Relaxed structures from a DFT study of gaseous SnH2(py); name: dihydrido(pyridine)tin

They can include metastable forms and fragments. An ion may have rearranged or come apart. Learned potentials proposed many of the starting structures.

The neutral form of SnH2(py) (5 C, 7 H, 1 N and 1 Sn atoms, singlet), relaxed in ωB97X-D3(BJ):
14
pbc="F F F"
Sn 1.977 0.612 -2.31
H 0.514 0.648 -3.308
H 1.751 2.297 -1.813
C -0.577 0.735 -0.328
C -1.438 0.43 0.72
C -1.098 -0.612 1.584
C 0.088 -1.311 1.368
C 0.891 -0.939 0.293
N 0.561 0.06 -0.529
H -0.785 1.538 -1.039
H -2.358 1.003 0.853
H -1.754 -0.877 2.419
H 0.393 -2.133 2.018
H 1.833 -1.449 0.072

The cation of SnH2(py) (5 C, 7 H, 1 N and 1 Sn atoms, charge +1, doublet), relaxed in ωB97X-D3(BJ):
14
pbc="F F F"
Sn 1.438 0.607 -2.463
H 0.677 2.094 -2.811
H 3.011 0.661 -1.802
C -0.936 0.497 -0.506
C -1.675 0.164 0.618
C -1.072 -0.608 1.615
C 0.252 -1.02 1.453
C 0.931 -0.649 0.302
N 0.342 0.096 -0.653
H -1.359 1.102 -1.313
H -2.707 0.507 0.709
H -1.632 -0.885 2.512
H 0.759 -1.622 2.21
H 1.97 -0.942 0.129

The anion of SnH2(py) (5 C, 7 H, 1 N and 1 Sn atoms, charge -1, doublet), relaxed in ωB97X-D3(BJ):
14
pbc="F F F"
Sn 1.917 0.574 -2.215
H 0.567 0.672 -3.385
H 1.815 2.327 -1.871
C -0.604 0.747 -0.325
C -1.441 0.435 0.715
C -1.126 -0.626 1.619
C 0.1 -1.316 1.361
C 0.897 -0.954 0.305
N 0.585 0.074 -0.568
H -0.832 1.554 -1.025
H -2.36 1.02 0.837
H -1.779 -0.892 2.453
H 0.424 -2.145 2
H 1.838 -1.472 0.097

The neutral form of SnH(py) (5 C, 6 H, 1 N and 1 Sn atoms, doublet), relaxed in ωB97X-D3(BJ):
13
pbc="F F F"
Sn -0.175 -2.727 1.883
H 1.554 -2.866 1.498
C -1.241 -0.113 0.416
C -1.302 1.047 -0.347
C -0.138 1.5 -0.971
C 1.04 0.772 -0.804
C 1.013 -0.379 -0.022
N -0.107 -0.808 0.574
H -2.122 -0.512 0.926
H -2.248 1.583 -0.448
H -0.15 2.409 -1.578
H 1.974 1.087 -1.273
H 1.902 -0.992 0.146

The cation of SnH(py) (5 C, 6 H, 1 N and 1 Sn atoms, charge +1, singlet), relaxed in ωB97X-D3(BJ):
13
pbc="F F F"
Sn -0.174 -2.649 1.834
H 1.536 -2.848 1.5
C -1.247 -0.122 0.425
C -1.307 1.033 -0.338
C -0.141 1.484 -0.963
C 1.044 0.763 -0.802
C 1.029 -0.385 -0.022
N -0.1 -0.815 0.578
H -2.13 -0.517 0.935
H -2.253 1.569 -0.44
H -0.157 2.392 -1.572
H 1.975 1.083 -1.274
H 1.925 -0.987 0.138

The anion of SnH(py) (5 C, 6 H, 1 N and 1 Sn atoms, charge -1, singlet), relaxed in ωB97X-D3(BJ):
13
pbc="F F F"
Sn -0.174 -2.642 1.83
H 1.57 -2.922 1.529
C -1.258 -0.112 0.419
C -1.311 1.031 -0.337
C -0.145 1.529 -0.991
C 1.042 0.762 -0.797
C 1.034 -0.373 -0.027
N -0.102 -0.856 0.607
H -2.148 -0.502 0.923
H -2.27 1.551 -0.427
H -0.161 2.436 -1.6
H 1.987 1.067 -1.26
H 1.936 -0.97 0.13
